Relaxed surfaces of FeLiCr4S8 (P-1)

Miller indices refer to the conventional cell with roughly a = 6.9 Å, b = 6.9 Å, c = 6.8 Å, alpha = 75.3°, beta = 121.7°, gamma = 120.0°. A slab's termination, or an adsorbate's site, needn't be the most stable one. Unless it was free, the lattice is the bulk crystal's, which may come from another functional.

A (001) slab (16 Cr, 4 Fe, 4 Li and 32 S atoms, net moment 28 μB), relaxed in r2SCAN:
56
Lattice="6.9466 0 0 -0.0028 12.0524 0 0 0 25.65" pbc="T T F"
Li 6.892 6.086 7.353
Fe 0.003 12.039 7.778
S 6.923 9.981 8.548
S 1.752 0.997 8.629
S 5.166 0.993 8.581
S 3.457 4.044 8.606
S 6.936 4.069 8.632
S 3.47 10.035 8.637
S 1.71 6.999 8.689
S 5.202 7.016 8.736
Cr 1.738 3.1 9.89
Cr 5.187 3.06 9.856
Cr 1.748 9.047 9.89
Cr 5.171 9.074 9.94
Cr 3.431 5.96 9.979
Cr 3.476 11.956 9.981
Cr 0.013 6.013 10.099
Cr 6.912 12.019 10.22
S 3.491 2.006 11.248
S 6.893 2.015 11.302
S 5.177 4.946 11.336
S 1.739 4.974 11.306
S 0.026 8.076 11.341
S 3.424 8.053 11.284
S 1.739 11.006 11.323
S 5.169 11.03 11.32
Li 1.737 2.981 12.789
Fe 5.152 3.076 12.77
Fe 1.741 8.9 12.88
Li 5.155 8.995 12.861
S 1.724 0.946 14.331
S 5.153 0.97 14.327
S 6.867 3.9 14.309
S 1.716 7.029 14.314
S 5.153 7.002 14.344
S -0.001 9.961 14.348
S 3.469 3.922 14.366
S 3.401 9.97 14.402
Cr 6.924 12.009 15.43
Cr 6.879 5.963 15.551
Cr 3.416 0.02 15.669
Cr 1.721 2.902 15.71
Cr 3.461 6.016 15.671
Cr 5.145 2.929 15.76
Cr 1.706 8.915 15.794
Cr 5.155 8.876 15.76
S 1.69 4.959 16.914
S 3.423 1.941 17.013
S 5.182 4.977 16.961
S 3.435 7.931 17.044
S 6.903 7.907 17.018
S 5.14 10.979 17.021
S 6.916 1.995 17.102
S 1.727 10.982 17.069
Fe 6.887 11.989 17.872
Li 0 5.89 18.297

A (001) slab (8 Cr, 2 Fe, 2 Li and 16 S atoms, net moment 14 μB), relaxed in r2SCAN with the first 14 atoms held:
28
Lattice="6.9562 0 0 3.4699 6.0179 0 0 0 24.1703" pbc="T T F"
S 1.683 1.009 9.816
S 6.965 4.009 9.842
S 3.454 4.079 9.791
S 5.257 1 9.866
Fe 0 0 11.345
Li 1.735 3.009 11.345
S 3.461 2.009 12.848
S 5.17 5.018 12.825
S 6.972 1.938 12.899
S 8.743 5.009 12.874
Cr 3.461 0.02 14.073
Cr 5.151 3.007 14.116
Cr 1.818 2.969 14.26
Cr 3.508 5.956 14.303
S 6.914 2.038 7.116
S 8.653 5.056 7.127
S 5.216 5.033 7.207
S 3.458 2.03 7.374
Cr 6.921 0.037 8.371
Cr 8.554 3.093 8.357
Cr 5.275 3.056 8.495
Cr 6.952 5.971 8.506
S 1.751 0.988 15.648
S 6.959 3.923 15.629
S 3.502 3.97 15.573
S 5.265 1.012 15.659
Fe 6.986 5.957 16.527
Li 5.181 3.02 16.891

A (201) slab (24 Cr, 6 Fe, 6 Li and 48 S atoms, net moment 42 μB), relaxed in r2SCAN:
84
Lattice="6.9466 0 0 0.0486 16.625 0 0 0 25.1691" pbc="T T F"
S 0.056 9.844 7.147
S 3.494 9.982 7.133
S 0.004 1.141 7.165
S 3.479 1.126 7.16
S 3.527 14.499 7.251
Li 6.974 12.33 7.437
Cr 1.768 8.275 7.626
Cr 5.243 8.319 7.578
S 0.05 14.701 7.561
Cr 1.787 16.208 7.611
Cr 5.27 16.212 7.63
S 3.562 6.683 7.686
S 6.917 6.675 7.68
Fe 3.522 12.356 7.84
S 1.746 3.592 9.162
S 5.215 3.648 9.168
S 1.755 11.98 9.223
S 5.262 11.96 9.248
Cr 0.02 2.02 9.381
Cr 3.462 2.019 9.411
Fe 5.234 6.038 9.364
Li 1.738 6.068 9.439
Cr 0.054 10.222 9.559
Cr 3.492 10.243 9.587
S 1.718 0.326 9.785
S 5.238 0.328 9.802
S 5.245 8.679 9.83
S 1.772 8.681 9.857
S 3.528 5.777 11.245
S 6.913 5.755 11.276
S 3.518 14.161 11.283
S 6.978 14.196 11.289
Cr 1.759 4.05 11.515
Cr 1.78 12.614 11.519
Li 3.462 0.025 11.584
Fe 6.942 0.031 11.565
Cr 5.2 4.056 11.585
Cr 5.238 12.601 11.566
S 0.013 2.446 11.792
S 3.473 2.483 11.776
S 0.064 10.904 11.828
S 3.478 10.898 11.84
S 1.744 16.232 13.341
S 5.278 16.238 13.329
S 5.234 8.028 13.393
S 1.747 8.065 13.377
Cr 3.507 6.455 13.585
Fe 1.765 10.479 13.604
Li 5.245 10.486 13.585
Cr 3.517 14.535 13.603
Cr 6.976 14.521 13.65
Cr 6.948 6.46 13.654
S 5.179 4.734 13.924
S 1.794 4.756 13.893
S 1.778 12.939 13.881
S 5.238 12.974 13.886
S 3.462 1.832 15.34
S 6.935 1.83 15.312
S 0.042 10.185 15.384
S 3.469 10.183 15.367
Cr 1.707 0.289 15.61
Cr 5.215 0.268 15.582
Li 0.022 4.443 15.73
Fe 3.473 4.473 15.805
Cr 1.74 8.491 15.788
Cr 5.244 8.492 15.758
S 0.054 15.155 15.946
S 3.493 15.176 15.921
S 3.492 6.863 16.001
S 6.961 6.919 16.007
Fe 5.234 14.78 17.329
Cr 6.939 2.235 17.543
S 1.79 3.836 17.489
S 5.145 3.828 17.483
Cr 3.486 10.924 17.539
Cr 3.464 2.192 17.591
Cr 6.969 10.928 17.558
S 1.759 12.434 17.608
Li 1.782 14.806 17.732
S 5.229 12.637 17.918
S 5.213 0.528 18.036
S 1.704 0.666 18.022
S 1.757 9.37 18.004
S 5.228 9.385 18.009

A (01-1) slab (12 Cr, 3 Fe, 3 Li and 24 S atoms, net moment 21 μB), relaxed in r2SCAN with the first 14 atoms held:
42
Lattice="6.9562 0 0 0.0122 8.2485 0 0 0 25.2568" pbc="T T F"
S 1.7 0.295 11.288
S 5.273 0.323 11.329
Cr 3.461 1.895 11.489
Li 5.233 6.068 11.6
Cr 0.038 1.994 11.711
S 1.799 3.593 11.912
S 5.181 3.566 11.871
S 6.959 6.379 13.378
S 3.514 6.364 13.464
Cr 1.693 7.977 13.608
Fe 3.498 3.888 13.674
Cr 5.316 8.048 13.739
S 3.483 1.413 13.884
S 0.037 1.397 13.969
S 1.785 4.718 7.213
S 5.188 4.741 7.178
Li 1.782 2.154 7.468
Cr 6.941 6.238 7.606
Cr 3.517 6.343 7.722
S 1.684 7.911 7.689
S 5.294 7.907 7.764
S 3.472 2.496 9.214
S 0.018 2.494 9.297
Fe 0.001 0.055 9.388
Cr 5.16 4.096 9.474
Cr 1.815 4.168 9.6
S 0.016 5.749 9.828
S 3.494 5.757 9.891
S 1.784 4.232 15.501
S 5.205 4.201 15.458
Cr 6.949 5.799 15.67
Li 1.856 1.708 15.813
Cr 3.53 5.862 15.865
S 1.754 7.487 16.021
S 5.231 7.529 16.057
Fe 0.022 7.903 17.471
S 3.462 2.141 17.75
Cr 5.188 3.634 17.68
Cr 1.802 3.722 17.765
S 0.045 1.953 17.878
S 3.532 5.251 18.138
S 0.012 5.453 18.103
